Relaxed point defects in Li2ZnSi2Te2Se4 (Fdd2)

Each is one defect in a periodic cell, named by the atoms that it adds and removes. Nearby atoms may have rearranged, and its site needn't be the most stable one. Unless it was free, the lattice is the bulk crystal's, which may come from another functional.

Zn in place of one Te atom (Li12Se24Si12Te11Zn7, charge -4), loosely relaxed in r2SCAN:
66
Lattice="0 0 -10.6245 0 12.6138 -5.3123 12.6602 0 -5.3123" pbc="T T T"
Li 10.871 10.657 -18.716
Se 10.838 8.43 -17.467
Se 6.426 12.461 -17.485
Li 12.487 4.344 -15.984
Li 8.702 8.291 -15.975
Si 3.992 8.36 -15.61
Te 8.486 2.054 -14.913
Te 4.192 11.6 -14.901
Se 4.297 6.175 -14.848
Se 8.67 10.555 -14.752
Te 12.655 10.595 -14.811
Se 0.345 10.744 -14.765
Se 12.481 2.1 -14.73
Se 8.45 6.059 -14.74
Si 10.578 2.061 -13.468
Zn 6.278 6.1 -13.499
Li 6.069 2.068 -13.367
Si 10.523 10.557 -13.425
Si 2.255 10.922 -13.449
Li 6.433 10.718 -13.329
Te 2.232 8.497 -12.443
Se 10.578 0.221 -12.157
Te 2.143 4.31 -12.243
Te 10.528 4.278 -12.2
Se 6.531 8.289 -12.167
Te 10.52 8.35 -12.14
Se 10.568 12.356 -12.055
Se 6.114 4.166 -12.025
Se 1.985 12.399 -11.759
Zn 8.493 0.022 -10.854
Si 0.11 8.435 -10.901
Zn 4.268 12.584 -10.878
Si 12.644 4.346 -10.775
Si 8.348 8.307 -10.787
Si 4.155 3.791 -10.646
Li 4.502 8.134 -10.569
Li 8.104 4.166 -10.521
Te 12.611 2.115 -9.554
Se 0.088 6.634 -9.554
Se 4.188 5.828 -9.467
Te 8.379 10.487 -9.491
Se 8.293 1.909 -9.365
Se 12.614 6.152 -9.415
Se 8.384 6.513 -9.419
Se 4.448 10.518 -9.397
Zn 3.978 1.862 -9.133
Si 6.185 1.795 -8.186
Zn 2.181 6.321 -8.226
Zn 10.511 6.357 -8.211
Si 6.269 10.51 -8.007
Li 10.285 2.007 -7.897
Li 1.752 1.93 -7.772
Li 2.454 10.552 -7.799
Te 6.415 4.141 -7.002
Se 1.784 4.262 -6.843
Se 10.371 4.329 -6.786
Se 2.332 8.256 -6.729
Te 6.194 8.427 -6.633
Se 6.477 0.183 -6.539
Li 4.012 4.154 -5.598
Si 8.453 4.296 -5.517
Li 0.338 8.407 -5.253
Se 3.979 2.04 -4.183
Si 2.108 2.146 -2.881
Se 2.098 0.331 -1.552
Zn 0.049 0.103 -0.261

Zn in place of one Te atom (Li12Se24Si12Te11Zn7, charge +1, atomic moments summing to 0.6 μB), loosely relaxed in r2SCAN:
66
Lattice="0 0 -10.6245 0 12.6138 -5.3123 12.6602 0 -5.3123" pbc="T T T"
Li 10.825 10.647 -18.63
Se 10.803 8.389 -17.403
Se 6.373 12.446 -17.347
Zn 8.521 12.611 -16.177
Si 12.646 8.376 -16.055
Li 12.325 4.38 -15.996
Li 8.766 8.31 -15.86
Te 8.458 1.995 -14.911
Se 8.392 5.989 -14.811
Se 0.286 10.594 -14.764
Te 4.203 10.577 -14.836
Se 12.424 2.13 -14.74
Se 4.192 6.577 -14.723
Se 12.6 6.563 -14.719
Se 8.734 10.618 -14.716
Zn 6.321 6.309 -13.568
Li 6.121 2.017 -13.357
Si 10.538 2.084 -13.448
Si 2.11 10.541 -13.402
Si 10.578 10.597 -13.374
Li 6.631 10.561 -13.265
Te 2.081 4.437 -12.341
Te 10.495 8.362 -12.154
Se 10.608 0.272 -12.108
Se 6.071 4.267 -12.138
Te 10.522 4.267 -12.118
Te 2.112 8.327 -12.139
Se 6.523 8.305 -12.084
Se 2.183 12.345 -12.071
Se 10.696 12.403 -12.022
Se 2.403 0.558 -11.758
Si 4.154 4.26 -10.906
Zn 4.265 12.577 -10.826
Si 8.372 8.368 -10.749
Li 8.06 4.332 -10.53
Li 4.527 8.273 -10.467
Zn 4.383 1.962 -10.003
Se 8.135 2 -9.49
Te 0.029 10.589 -9.463
Te 8.361 10.623 -9.542
Se 4.179 5.933 -9.398
Se 12.651 6.059 -9.37
Se 8.406 6.587 -9.38
Se 4.399 10.611 -9.34
Si 6.215 1.875 -8.241
Zn 2.052 6.295 -8.233
Zn 10.516 6.353 -8.185
Si 6.279 10.619 -8.062
Li 10.212 1.948 -7.975
Li 2.439 10.763 -7.701
Li 1.171 1.899 -7.372
Te 6.259 4.173 -7.011
Se 10.26 4.262 -6.872
Se 6.335 0.162 -6.767
Se 1.844 4.284 -6.772
Se 2.357 8.343 -6.823
Te 6.329 8.382 -6.847
Si 8.393 4.2 -5.564
Si 4.194 8.352 -5.478
Si 0.009 4.266 -5.421
Li 3.957 4.349 -5.329
Li 0.3 8.289 -5.309
Te 0.07 1.992 -4.211
Se 4.017 2.061 -4.168
Si 2.205 2.143 -2.8
Zn 0.127 0.07 -0.133

Zn in place of one Te atom (Li12Se24Si12Te11Zn7, charge +3, atomic moments summing to 0.6 μB), loosely relaxed in r2SCAN:
66
Lattice="0 0 -10.6245 0 12.6138 -5.3123 12.6602 0 -5.3123" pbc="T T T"
Li 10.838 10.623 -18.651
Se 10.781 8.379 -17.392
Se 6.434 12.47 -17.384
Si 12.628 8.42 -16.062
Zn 8.615 12.578 -16.138
Li 12.022 4.453 -15.808
Li 8.785 8.303 -15.82
Te 8.408 1.984 -14.91
Se 8.358 5.907 -14.901
Se 12.381 2.16 -14.771
Se 0.322 10.627 -14.761
Te 12.644 10.628 -14.804
Se 12.642 6.63 -14.698
Se 4.189 6.657 -14.713
Se 8.696 10.605 -14.666
Te 4.312 10.55 -14.591
Zn 6.348 6.356 -13.639
Si 10.524 2.071 -13.446
Si 10.571 10.575 -13.357
Li 6.118 2.073 -13.318
Si 2.079 10.622 -13.338
Li 6.904 10.643 -12.882
Te 2.095 8.375 -12.152
Se 10.635 0.245 -12.129
Se 6.057 4.315 -12.069
Te 10.53 4.261 -12.122
Te 2.004 4.355 -12.12
Se 6.549 8.273 -12.086
Te 10.515 8.331 -12.135
Se 2.14 12.421 -12.01
Se 10.681 12.377 -11.999
Se 2.397 0.458 -11.815
Si 4.156 4.782 -11.064
Si 8.387 8.336 -10.738
Li 4.509 8.399 -10.552
Li 8.146 4.372 -10.48
Zn 4.616 0.447 -10.36
Se 8.146 1.983 -9.562
Te 8.339 10.627 -9.562
Se 4.378 10.673 -9.399
Se 4.255 6.067 -9.286
Se 8.399 6.617 -9.289
Si 6.076 1.668 -8.63
Zn 10.552 6.349 -8.18
Zn 2.037 6.406 -8.143
Si 6.232 10.607 -8.108
Li 10.191 1.872 -8.007
Li 2.349 10.77 -7.854
Li 1.254 1.969 -7.502
Te 6.102 3.921 -7.106
Se 10.206 4.2 -6.947
Se 1.849 4.333 -6.792
Te 6.339 8.405 -6.836
Se 2.343 8.457 -6.764
Se 6.358 0.401 -6.727
Si 8.335 4.14 -5.679
Zn 4.252 0.059 -5.545
Si 4.209 8.423 -5.482
Si 0.024 4.292 -5.417
Li 3.877 4.437 -5.308
Li 0.292 8.295 -5.237
Te 0.128 2.034 -4.157
Se 4.076 2.143 -4.15
Se 0.02 6.055 -4.024
Si 2.285 2.143 -2.779
Zn 0.09 0.088 -0.105

Zn in place of one Te atom (Li12Se24Si12Te11Zn7, charge -1, atomic moments summing to 0.4 μB), relaxed in r2SCAN:
66
Lattice="0 0 -10.6245 0 12.6138 -5.3123 12.6602 0 -5.3123" pbc="T T T"
Li 10.833 10.626 -18.594
Se 10.781 8.356 -17.415
Se 6.343 12.399 -17.366
Si 12.619 8.343 -16.061
Li 12.449 4.336 -15.998
Li 8.721 8.306 -15.901
Te 8.478 2.046 -14.859
Se 0.246 10.606 -14.764
Te 4.196 10.602 -14.83
Se 8.684 10.597 -14.753
Te 12.635 10.574 -14.811
Se 12.446 2.077 -14.75
Se 8.448 6.066 -14.735
Se 12.622 6.548 -14.709
Se 4.193 6.574 -14.718
Zn 6.323 6.26 -13.531
Si 10.579 2.048 -13.441
Si 2.082 10.576 -13.411
Si 10.517 10.589 -13.401
Li 6.052 2.023 -13.307
Li 6.62 10.629 -13.232
Te 2.115 4.375 -12.352
Te 10.555 4.243 -12.161
Te 2.072 8.352 -12.17
Te 10.502 8.367 -12.155
Se 10.573 0.238 -12.099
Se 6.033 4.274 -12.136
Se 6.553 8.328 -12.114
Se 2.132 12.346 -12.034
Se 10.599 12.389 -12.046
Zn 8.475 0.041 -10.852
Zn 4.29 12.581 -10.883
Si 4.139 4.152 -10.774
Si 8.374 8.331 -10.75
Li 8.048 4.243 -10.593
Li 4.501 8.295 -10.583
Se 4.171 6.061 -9.478
Te 8.401 10.552 -9.499
Se 8.204 1.985 -9.411
Se 12.607 6.107 -9.443
Se 8.392 6.52 -9.418
Se 4.429 10.578 -9.398
Zn 4.147 2.355 -9.239
Si 6.225 1.892 -8.157
Zn 2.118 6.312 -8.242
Zn 10.509 6.309 -8.21
Si 6.284 10.587 -8.079
Li 10.259 1.995 -7.961
Li 1.749 1.966 -7.863
Li 2.397 10.711 -7.856
Te 6.364 4.192 -6.895
Te 6.292 8.36 -6.851
Se 1.865 4.29 -6.793
Se 10.323 4.288 -6.797
Se 2.34 8.36 -6.801
Se 6.443 0.182 -6.65
Si 0.018 4.283 -5.451
Si 8.452 4.272 -5.477
Si 4.176 8.362 -5.448
Li 3.973 4.325 -5.317
Li 0.282 8.326 -5.311
Te 0.017 2.033 -4.243
Se 3.98 2.023 -4.173
Si 2.141 2.1 -2.822
Se 2.217 0.377 -1.349
Zn 0.066 0.052 -0.227

Zn in place of one Te atom (Li12Se24Si12Te11Zn7, charge -3, atomic moments summing to 0.4 μB), loosely relaxed in r2SCAN:
66
Lattice="0 0 -10.6245 0 12.6138 -5.3123 12.6602 0 -5.3123" pbc="T T T"
Li 10.843 10.66 -18.699
Se 10.841 8.418 -17.48
Se 6.424 12.455 -17.482
Li 12.457 4.37 -15.981
Li 8.715 8.269 -15.969
Si 4.02 8.355 -15.609
Te 8.504 2.042 -14.898
Te 4.166 11.577 -14.934
Se 12.449 2.104 -14.767
Se 4.276 6.176 -14.823
Se 8.665 10.542 -14.76
Se 0.315 10.745 -14.756
Se 8.43 6.044 -14.705
Si 10.585 2.056 -13.452
Zn 6.254 6.101 -13.474
Si 2.226 10.944 -13.459
Li 6.07 2.047 -13.376
Si 10.524 10.562 -13.441
Li 6.432 10.708 -13.331
Te 2.227 8.536 -12.428
Te 2.126 4.326 -12.246
Te 10.512 4.262 -12.183
Se 6.521 8.283 -12.16
Se 10.584 0.232 -12.128
Te 10.519 8.372 -12.141
Se 10.548 12.357 -12.068
Se 6.085 4.137 -12
Se 2.006 12.475 -11.813
Si 0.102 8.447 -10.904
Zn 8.486 -0.001 -10.849
Si 12.642 4.315 -10.789
Si 8.345 8.31 -10.788
Zn 4.263 12.57 -10.846
Si 4.134 3.827 -10.67
Li 4.498 8.134 -10.559
Li 8.085 4.17 -10.491
Se 0.106 6.645 -9.558
Te 12.618 2.109 -9.547
Te 8.365 10.492 -9.493
Te 0.005 10.604 -9.509
Se 8.284 1.901 -9.352
Se 4.191 5.81 -9.439
Se 12.633 6.117 -9.433
Se 8.392 6.514 -9.426
Se 4.43 10.515 -9.387
Zn 4.212 1.78 -9.344
Zn 2.176 6.357 -8.21
Zn 10.523 6.355 -8.234
Si 6.259 1.81 -8.126
Si 6.261 10.504 -8.008
Li 1.792 1.96 -7.888
Li 10.289 2.016 -7.885
Li 2.445 10.56 -7.778
Te 6.421 4.144 -6.977
Se 1.785 4.276 -6.854
Se 10.352 4.34 -6.789
Se 2.342 8.267 -6.699
Te 6.205 8.42 -6.637
Se 6.473 0.167 -6.521
Li 3.998 4.168 -5.57
Si 8.464 4.29 -5.486
Li 0.333 8.401 -5.237
Se 3.971 2.046 -4.179
Si 2.103 2.144 -2.874
Se 2.089 0.343 -1.534
Zn 0.019 0.083 -0.276

Zn in place of one Li atom (Li11Se24Si12Te12Zn7, charge +1), relaxed in r2SCAN:
66
Lattice="0 0 -10.6245 0 12.6138 -5.3123 12.6602 0 -5.3123" pbc="T T T"
Li 10.789 10.628 -18.562
Se 10.794 8.323 -17.431
Se 6.314 12.389 -17.383
Zn 8.426 12.599 -16.178
Si 12.62 8.355 -16.076
Li 12.394 4.328 -15.941
Li 8.721 8.274 -15.918
Te 8.552 1.999 -14.873
Te 4.168 10.586 -14.865
Se 0.195 10.604 -14.77
Se 8.662 10.577 -14.761
Te 12.619 10.566 -14.82
Se 12.503 2.022 -14.742
Se 8.464 6.031 -14.694
Se 4.198 6.546 -14.702
Se 12.654 6.541 -14.74
Zn 6.326 6.29 -13.524
Si 2.049 10.645 -13.464
Si 10.611 2.035 -13.384
Si 10.501 10.585 -13.414
Li 6.1 1.979 -13.306
Li 6.595 10.615 -13.254
Te 2.122 4.294 -12.197
Te 10.602 4.273 -12.193
Te 10.515 8.361 -12.17
Te 2.09 8.464 -12.161
Se 6.085 4.243 -12.103
Se 6.557 8.317 -12.102
Se 10.529 12.393 -12.065
Se 2.073 12.49 -12.079
Se 10.581 0.253 -12.021
Si 4.229 4.276 -10.791
Si 8.399 8.34 -10.76
Li 8.143 4.328 -10.599
Li 4.519 8.293 -10.582
Te 4.216 2.013 -9.552
Se 8.129 2.028 -9.461
Se 4.413 10.593 -9.451
Te 8.375 10.572 -9.526
Se 4.255 6.034 -9.389
Se 8.448 6.546 -9.402
Zn 2.118 6.305 -8.265
Zn 10.581 6.292 -8.23
Si 6.34 2.041 -8.058
Si 6.264 10.587 -8.108
Zn 1.912 2.016 -8.033
Li 10.22 1.989 -7.981
Li 2.373 10.597 -7.919
Te 6.269 8.356 -6.87
Se 1.894 4.199 -6.806
Te 6.377 4.275 -6.846
Se 10.338 4.262 -6.81
Se 2.312 8.287 -6.78
Se 6.328 0.243 -6.719
Zn 0.011 12.588 -5.613
Zn 4.219 0.035 -5.51
Si 0.019 4.201 -5.434
Si 8.511 4.252 -5.447
Si 4.162 8.328 -5.448
Li 3.979 4.323 -5.282
Li 0.263 8.281 -5.27
Te 0.03 1.987 -4.203
Se 3.993 2.058 -4.119
Se 0.062 6.01 -4.1
Si 2.145 2.05 -2.791
Se 2.145 0.256 -1.429

Zn in place of one Si atom (Li12Se24Si11Te12Zn7, charge -2), relaxed in r2SCAN:
66
Lattice="0 0 -10.6245 0 12.6138 -5.3123 12.6602 0 -5.3123" pbc="T T T"
Li 10.834 10.588 -18.61
Se 10.769 8.324 -17.414
Se 6.363 12.368 -17.347
Si 12.612 8.337 -16.07
Li 12.411 4.324 -15.948
Li 8.7 8.281 -15.883
Te 8.483 2.064 -14.871
Se 12.472 2.045 -14.793
Se 0.241 10.588 -14.784
Te 4.195 10.581 -14.833
Se 8.678 10.6 -14.786
Te 12.612 10.555 -14.816
Se 12.658 6.547 -14.708
Se 4.186 6.575 -14.656
Se 8.504 6.082 -14.611
Si 10.604 2.032 -13.479
Zn 6.34 6.304 -13.511
Si 2.075 10.598 -13.422
Si 10.48 10.587 -13.412
Li 6.043 1.976 -13.261
Li 6.636 10.696 -13.198
Te 2.115 4.288 -12.254
Te 10.639 4.272 -12.257
Se 10.611 0.211 -12.167
Te 2.06 8.361 -12.184
Se 6.053 4.278 -12.118
Se 6.559 8.353 -12.097
Te 10.508 8.37 -12.15
Se 10.51 12.383 -12.055
Se 2.1 12.362 -12.041
Zn 8.526 0.116 -10.857
Zn 4.298 12.548 -10.909
Si 4.199 4.202 -10.76
Li 8.175 4.246 -10.682
Si 8.384 8.33 -10.738
Li 4.497 8.308 -10.602
Te 4.173 2.06 -9.545
Se 8.361 2.079 -9.545
Se 4.202 6.071 -9.464
Te 8.4 10.52 -9.461
Se 12.623 6.077 -9.434
Se 8.405 6.5 -9.436
Se 4.417 10.545 -9.378
Zn 2.139 6.281 -8.207
Zn 10.509 6.261 -8.204
Zn 6.412 2.024 -8.11
Si 6.271 10.567 -8.057
Li 1.894 1.996 -7.991
Li 10.221 2.028 -7.967
Li 2.358 10.586 -7.933
Se 1.922 4.274 -6.756
Te 6.377 4.377 -6.832
Se 2.33 8.313 -6.764
Te 6.284 8.323 -6.85
Se 10.311 4.304 -6.735
Se 6.385 0.156 -6.624
Zn 12.643 0.025 -5.583
Si 0.04 4.269 -5.472
Si 8.404 4.339 -5.441
Si 4.18 8.339 -5.421
Li 4.059 4.319 -5.281
Li 0.267 8.301 -5.29
Se 3.975 1.994 -4.153
Te 0.009 2.06 -4.219
Si 2.14 2.042 -2.827
Se 2.068 0.218 -1.509

Zn in place of one Si atom (Li12Se24Si11Te12Zn7, charge -1, atomic moments summing to 0.6 μB), relaxed in r2SCAN:
66
Lattice="0 0 -10.6245 0 12.6138 -5.3123 12.6602 0 -5.3123" pbc="T T T"
Li 10.84 10.582 -18.619
Se 10.779 8.326 -17.409
Se 6.371 12.351 -17.332
Si 12.623 8.342 -16.065
Li 12.378 4.339 -15.952
Li 8.718 8.295 -15.873
Te 8.459 2.04 -14.877
Se 12.448 2.054 -14.816
Se 0.259 10.577 -14.78
Te 4.208 10.577 -14.811
Se 8.689 10.614 -14.77
Te 12.627 10.563 -14.813
Se 8.449 6.058 -14.665
Se 12.647 6.548 -14.706
Se 4.183 6.569 -14.68
Si 10.594 2.03 -13.487
Zn 6.315 6.303 -13.509
Si 2.084 10.579 -13.41
Si 10.502 10.582 -13.406
Li 6.058 1.961 -13.248
Li 6.677 10.659 -13.18
Te 2.102 4.318 -12.263
Te 10.628 4.269 -12.266
Se 10.623 0.21 -12.177
Te 2.074 8.345 -12.174
Te 10.505 8.357 -12.158
Se 6.044 4.269 -12.111
Se 6.55 8.338 -12.09
Se 2.099 12.358 -12.04
Se 10.554 12.378 -12.049
Zn 8.545 0.095 -10.874
Zn 4.261 12.567 -10.869
Si 4.182 4.262 -10.785
Li 8.184 4.274 -10.694
Si 8.386 8.326 -10.743
Li 4.499 8.308 -10.579
Se 8.396 2.085 -9.583
Te 4.141 2.122 -9.491
Te 8.398 10.533 -9.488
Se 4.21 6.063 -9.411
Se 12.623 6.055 -9.427
Se 8.406 6.506 -9.427
Se 4.423 10.556 -9.375
Zn 6.464 1.974 -8.204
Zn 2.11 6.292 -8.195
Zn 10.51 6.27 -8.202
Si 6.285 10.565 -8.066
Li 1.801 1.988 -7.951
Li 10.243 2.006 -7.971
Li 2.373 10.626 -7.895
Te 6.329 4.364 -6.891
Se 1.907 4.27 -6.762
Se 10.284 4.288 -6.76
Se 2.339 8.328 -6.767
Te 6.295 8.32 -6.849
Se 6.334 0.187 -6.664
Si 0.029 4.253 -5.469
Si 8.388 4.296 -5.469
Si 4.187 8.345 -5.429
Li 4.023 4.322 -5.285
Li 0.271 8.286 -5.288
Te 0.021 2.029 -4.222
Se 3.996 2.015 -4.141
Si 2.149 2.064 -2.822
Se 2.149 0.283 -1.428
Zn 0.019 0.011 -0.252

Si in place of one Se atom (Li12Se23Si13Te12Zn6, charge -2), loosely relaxed in r2SCAN:
66
Lattice="0 0 -10.6245 0 12.6138 -5.3123 12.6602 0 -5.3123" pbc="T T T"
Li 10.861 10.647 -18.555
Se 10.793 8.354 -17.382
Se 6.343 12.357 -17.39
Li 12.495 4.29 -15.978
Si 12.629 8.349 -16.022
Li 8.714 8.311 -15.873
Te 8.449 2.091 -14.842
Te 4.222 10.515 -14.763
Se 12.379 2.051 -14.734
Se 4.229 6.53 -14.719
Se 12.638 6.524 -14.703
Se 0.251 10.597 -14.726
Se 8.681 10.613 -14.74
Se 8.507 6.119 -14.592
Zn 6.337 6.267 -13.479
Si 10.547 2.072 -13.41
Si 2.07 10.577 -13.379
Si 10.512 10.613 -13.38
Li 5.991 1.974 -13.321
Li 6.646 10.676 -13.162
Te 2.087 4.467 -12.442
Te 10.532 4.292 -12.157
Te 10.519 8.371 -12.161
Se 10.534 0.259 -12.071
Se 6.035 4.223 -12.095
Se 6.552 8.322 -12.053
Te 2.098 8.362 -12.105
Se 2.112 12.38 -12.038
Se 10.575 12.364 -11.991
Si 4.053 4.077 -10.919
Zn 8.434 0.091 -10.831
Si 12.648 4.238 -10.765
Si 8.414 8.334 -10.738
Li 8.093 4.263 -10.566
Li 4.539 8.148 -10.454
Te 3.865 1.613 -10.145
Te 12.645 2.057 -9.497
Se 12.617 6.102 -9.476
Se 4.502 10.566 -9.493
Te 8.445 10.561 -9.503
Se 8.199 2.041 -9.401
Se 4.19 5.773 -9.394
Se 8.428 6.537 -9.389
Te 0.011 10.566 -9.435
Si 6.118 2.13 -8.257
Zn 2.103 6.242 -8.214
Zn 10.551 6.299 -8.176
Li 1.866 1.942 -8.082
Si 6.313 10.566 -8.117
Li 10.207 1.997 -7.878
Li 2.571 10.673 -7.846
Te 6.465 4.359 -6.853
Te 6.305 8.336 -6.871
Se 6.339 0.317 -6.799
Se 1.843 4.236 -6.793
Se 2.379 8.314 -6.815
Se 10.354 4.32 -6.723
Zn 4.279 0.056 -5.583
Li 4.032 4.356 -5.421
Si 8.479 4.356 -5.394
Si 4.199 8.325 -5.436
Li 0.306 8.352 -5.306
Se 3.99 2.125 -4.242
Si 2.17 2.083 -2.803
Si 2.292 0.346 -1.341
Zn 0.183 0.097 -0.336

Si in place of one Se atom (Li12Se23Si13Te12Zn6, charge -1, atomic moments summing to 0.5 μB), loosely relaxed in r2SCAN:
66
Lattice="0 0 -10.6245 0 12.6138 -5.3123 12.6602 0 -5.3123" pbc="T T T"
Li 10.854 10.646 -18.571
Se 10.798 8.358 -17.386
Se 6.339 12.366 -17.386
Li 12.443 4.311 -16
Si 12.638 8.348 -16.031
Li 8.734 8.31 -15.874
Te 8.422 2.041 -14.843
Te 4.22 10.522 -14.77
Se 12.364 2.084 -14.74
Se 8.438 6.053 -14.711
Se 4.219 6.532 -14.743
Se 12.624 6.525 -14.71
Se 0.255 10.596 -14.725
Se 8.701 10.606 -14.722
Zn 6.319 6.26 -13.511
Si 10.535 2.076 -13.413
Si 2.074 10.574 -13.38
Si 10.545 10.603 -13.369
Li 6 1.981 -13.307
Li 6.639 10.602 -13.203
Te 2.102 4.491 -12.414
Te 10.521 8.343 -12.182
Se 10.565 0.265 -12.068
Se 6.038 4.24 -12.091
Te 10.513 4.271 -12.123
Se 6.555 8.299 -12.073
Te 2.103 8.366 -12.113
Se 2.092 12.384 -12.042
Se 10.658 12.365 -11.992
Zn 8.457 0.003 -10.879
Si 4.082 4.186 -10.89
Si 8.416 8.334 -10.755
Si 12.648 4.241 -10.742
Li 8.076 4.303 -10.547
Li 4.541 8.19 -10.481
Te 3.933 1.776 -9.948
Se 8.167 2.001 -9.464
Se 4.492 10.58 -9.488
Te 8.428 10.573 -9.54
Se 4.19 5.869 -9.372
Se 12.625 6.093 -9.445
Se 8.422 6.557 -9.379
Te 0.021 10.56 -9.442
Si 6.232 2.017 -8.221
Zn 2.074 6.264 -8.203
Zn 10.545 6.312 -8.18
Si 6.314 10.58 -8.125
Li 1.788 1.968 -8.012
Li 10.228 1.954 -7.92
Li 2.599 10.684 -7.805
Te 6.378 4.276 -6.945
Te 6.312 8.355 -6.87
Se 6.299 0.25 -6.805
Se 1.824 4.25 -6.789
Se 10.309 4.274 -6.79
Se 2.37 8.334 -6.815
Zn 4.217 0.06 -5.544
Si 8.443 4.263 -5.467
Li 3.978 4.36 -5.416
Si 4.198 8.337 -5.45
Li 0.301 8.342 -5.304
Te 0.035 2.043 -4.173
Se 4.01 2.14 -4.233
Si 2.206 2.121 -2.774
Si 2.382 0.384 -1.269
Zn 0.252 0.104 -0.27

Si in place of one Te atom (Li12Se24Si13Te11Zn6, charge -2), loosely relaxed in r2SCAN:
66
Lattice="0 0 -10.6245 0 12.6138 -5.3123 12.6602 0 -5.3123" pbc="T T T"
Li 10.82 10.628 -18.576
Se 10.782 8.342 -17.414
Se 6.249 12.395 -17.322
Si 12.625 8.335 -16.067
Li 12.462 4.303 -15.944
Li 8.698 8.308 -15.915
Te 8.466 2.077 -14.857
Te 4.162 10.605 -14.852
Se 0.222 10.591 -14.758
Se 8.665 10.611 -14.775
Te 12.621 10.569 -14.835
Se 12.461 2.029 -14.738
Se 8.472 6.098 -14.688
Se 4.216 6.556 -14.691
Zn 6.345 6.273 -13.477
Si 10.581 2.036 -13.449
Si 2.066 10.602 -13.404
Si 10.497 10.595 -13.427
Li 6.59 10.691 -13.252
Li 6.004 2.035 -13.186
Te 10.595 4.256 -12.191
Te 2.079 8.358 -12.179
Te 10.496 8.381 -12.167
Se 10.508 0.24 -12.091
Te 2.216 4.228 -12.145
Se 6.116 4.289 -12.072
Se 6.564 8.369 -12.108
Se 10.542 12.38 -12.057
Se 2.065 12.372 -12.024
Zn 8.389 0.108 -10.847
Si 8.385 8.357 -10.744
Si 4.311 4.007 -10.59
Li 8.151 4.273 -10.611
Li 4.513 8.274 -10.58
Si 4.213 1.98 -9.541
Se 4.228 6.042 -9.459
Se 4.456 10.596 -9.456
Te 8.405 10.579 -9.497
Se 8.207 2.049 -9.403
Se 0.007 6.548 -9.394
Se 8.43 6.544 -9.41
Si 6.118 2.008 -8.314
Zn 2.179 6.261 -8.231
Zn 10.554 6.29 -8.207
Li 2.042 1.972 -8.083
Si 6.274 10.606 -8.077
Li 2.397 10.603 -7.964
Li 10.237 2.023 -7.927
Te 6.373 4.237 -6.91
Se 6.35 0.292 -6.775
Se 1.898 4.24 -6.801
Se 10.344 4.303 -6.753
Se 2.335 8.317 -6.791
Te 6.276 8.373 -6.849
Zn 4.257 0.015 -5.622
Si 0.057 4.263 -5.463
Si 8.434 4.322 -5.471
Si 4.165 8.349 -5.421
Li 4.011 4.315 -5.337
Li 0.276 8.305 -5.301
Te 0.02 2.061 -4.193
Se 3.991 2.025 -4.147
Se 0.007 6.073 -4.109
Si 2.157 2.054 -2.789
Se 2.102 0.212 -1.485
Zn 0.017 0.024 -0.247

Si in place of one Te atom (Li12Se24Si13Te11Zn6, charge -1, atomic moments summing to 0.3 μB), relaxed in r2SCAN:
66
Lattice="0 0 -10.6245 0 12.6138 -5.3123 12.6602 0 -5.3123" pbc="T T T"
Li 10.822 10.624 -18.578
Se 10.782 8.338 -17.411
Se 6.307 12.403 -17.364
Si 12.623 8.331 -16.06
Li 12.444 4.316 -15.959
Li 8.711 8.302 -15.906
Te 8.476 2.041 -14.874
Se 12.447 2.038 -14.764
Se 0.23 10.579 -14.756
Te 4.176 10.591 -14.834
Se 8.663 10.603 -14.762
Te 12.622 10.57 -14.83
Se 8.442 6.063 -14.716
Se 12.654 6.539 -14.701
Se 4.197 6.556 -14.71
Si 10.585 2.037 -13.45
Zn 6.317 6.268 -13.505
Si 2.07 10.576 -13.403
Si 10.505 10.583 -13.42
Li 6.062 2.017 -13.289
Li 6.598 10.665 -13.235
Te 2.206 4.269 -12.182
Te 10.594 4.253 -12.19
Te 2.068 8.341 -12.176
Te 10.497 8.367 -12.168
Se 10.554 0.245 -12.084
Se 6.108 4.26 -12.09
Se 6.553 8.338 -12.107
Se 10.57 12.376 -12.06
Se 2.063 12.341 -12.014
Zn 8.436 0.051 -10.864
Si 8.383 8.344 -10.751
Si 4.297 4.106 -10.657
Li 8.16 4.291 -10.621
Li 4.503 8.284 -10.58
Se 4.448 10.602 -9.451
Te 8.393 10.575 -9.515
Se 8.191 2.035 -9.448
Se 4.23 6.048 -9.435
Se 8.425 6.54 -9.409
Si 4.152 2.191 -9.33
Si 6.208 2.04 -8.245
Zn 2.148 6.267 -8.224
Zn 10.554 6.303 -8.215
Si 6.274 10.601 -8.093
Li 1.889 1.918 -8.009
Li 10.232 1.999 -7.946
Li 2.389 10.64 -7.94
Te 6.372 4.27 -6.909
Te 6.283 8.376 -6.853
Se 6.35 0.289 -6.77
Se 1.88 4.237 -6.804
Se 10.335 4.287 -6.789
Se 2.34 8.329 -6.802
Zn 4.241 0.016 -5.612
Si 0.047 4.257 -5.453
Si 8.457 4.28 -5.479
Si 4.169 8.352 -5.438
Li 3.978 4.32 -5.331
Li 0.279 8.295 -5.304
Te 0.036 2.047 -4.188
Se 3.994 2.032 -4.158
Se 0.013 6.064 -4.102
Si 2.17 2.062 -2.787
Se 2.169 0.265 -1.418
Zn 0.042 0.008 -0.244
